Relaxed point defects in Si5O4Se6 (I-4)

Each is one defect in a periodic cell, named by the atoms that it adds and removes. Nearby atoms may have rearranged, and its site needn't be the most stable one. Unless it was free, the lattice is the bulk crystal's, which may come from another functional.

Se in place of one Si atom (O16Se25Si19, charge +1, atomic moments summing to 0.6 μB), loosely relaxed in r2SCAN:
60
Lattice="-8.2526 -8.2526 0 8.2526 -8.2526 0 0 0 12.2862" pbc="T T T"
Se 2.253 -6.827 0.005
Se -5.733 -6.815 0.126
Se 1.438 -2.196 0.06
Se 5.966 -9.364 0.258
Se 0.356 -14.883 1.199
Si -0.384 -9.972 1.19
Si 0.352 -6.594 1.215
Si -0.363 -1.651 1.33
O -0.687 -11.298 2.1
O 0.645 -5.282 2.133
O 0.809 -13.521 2.175
O -0.708 -2.99 2.172
Se -0.026 -8.295 2.67
Se -8.117 -8.31 2.943
Si -0.015 -12.384 3.073
Si -0.019 -4.154 3.073
Se 4.121 -4.168 3.435
Se -4.128 -4.148 3.444
O -1.143 -13.126 3.942
O 1.14 -11.718 3.965
O -1.15 -4.837 3.991
O 1.134 -3.457 3.962
Si -2.441 -12.808 4.896
Si 2.438 -12.01 4.92
Si -2.447 -4.532 4.929
Si 2.429 -3.777 4.901
Se 1.823 -13.833 6.141
Se -1.832 -10.989 6.122
Se -5.552 -10.121 6.092
Se 2.679 -10.093 6.104
Se 5.552 -6.455 6.101
Se -2.703 -6.444 6.118
Se 1.828 -5.588 6.136
Se -1.844 -2.71 6.153
Si -3.735 -10.715 7.327
Si 4.497 -10.698 7.349
Si -4.52 -5.832 7.346
Si 3.73 -5.847 7.333
O -3.45 -9.417 8.269
O 4.814 -9.404 8.289
O -4.832 -7.133 8.281
O 3.427 -7.137 8.278
Se 4.097 -12.391 8.812
Se 4.123 -4.15 8.795
Si -4.122 -8.269 9.177
Si 4.124 -8.264 9.197
Se 0.013 -8.272 9.57
Se 0.061 -16.217 9.743
O -5.256 -8.939 10.129
O 3.007 -8.947 10.138
O -2.985 -7.586 10.096
O 5.256 -7.549 10.111
Si 1.691 -8.648 11.047
Si -1.684 -7.904 11.021
Si -6.494 -8.584 11.109
Si 6.522 -7.678 11.106
Se -1.608 -13.893 12.19
Se 1.444 -10.552 12.257
Se -2.278 -9.733 12.254
Se -1.46 -6.012 12.25

Si in place of one Se atom (O16Se23Si21, charge -2), loosely relaxed in r2SCAN:
60
Lattice="-8.2526 -8.2526 0 8.2526 -8.2526 0 0 0 12.2862" pbc="T T T"
Se -1.409 -14.22 0.021
Se -2.326 -9.71 0.031
Se 5.992 -9.645 0.025
Se 2.304 -6.834 0.042
Si 0.722 -14.764 1.059
Si -0.393 -9.978 1.194
Si 0.365 -6.566 1.204
Si -0.323 -1.644 1.223
O 0.724 -13.503 2.163
O -0.709 -11.245 2.166
O 0.65 -5.278 2.16
O -0.695 -2.96 2.154
Se 0.026 -16.449 2.637
Se 0.005 -8.278 2.666
Si -0.004 -12.41 3.044
Si -0.025 -4.105 3.045
Se 4.088 -12.383 3.445
Se 4.111 -4.162 3.435
O -1.15 -13.075 3.98
O 1.089 -11.685 4.011
O -1.168 -4.782 3.977
O 1.125 -3.474 3.992
Si -2.444 -12.785 4.902
Si 2.395 -12.009 4.919
Si -2.463 -4.476 4.911
Si 2.427 -3.766 4.909
Se 1.815 -13.84 6.149
Se -1.865 -10.96 6.142
Se -5.584 -10.114 6.116
Se 2.664 -10.104 6.138
Se -2.698 -6.379 6.132
Se 5.569 -6.431 6.129
Se 1.847 -5.591 6.155
Se -1.863 -2.675 6.179
Si -3.767 -10.702 7.36
Si 4.477 -10.716 7.394
Si -4.537 -5.829 7.374
Si 3.752 -5.844 7.374
O -3.438 -9.402 8.267
O 4.776 -9.416 8.319
O -4.812 -7.158 8.252
O 3.438 -7.14 8.301
Se 4.115 -4.143 8.833
Se 4.057 -12.4 8.87
Si -4.162 -8.289 9.214
Si 4.133 -8.262 9.249
Se -0.007 -8.259 9.634
Se 0.003 -0.051 9.62
O -5.285 -9.017 10.078
O 2.973 -8.942 10.144
O -2.98 -7.599 10.081
O 5.257 -7.556 10.139
Si 1.686 -8.659 11.104
Si -1.737 -7.89 11.082
Si 6.608 -7.811 11.057
Si -6.41 -8.397 11.182
Se 1.426 -10.604 12.248
Si -5.623 -6.593 12.22
Se 1.42 -2.263 12.236
Se -1.474 -5.979 12.283
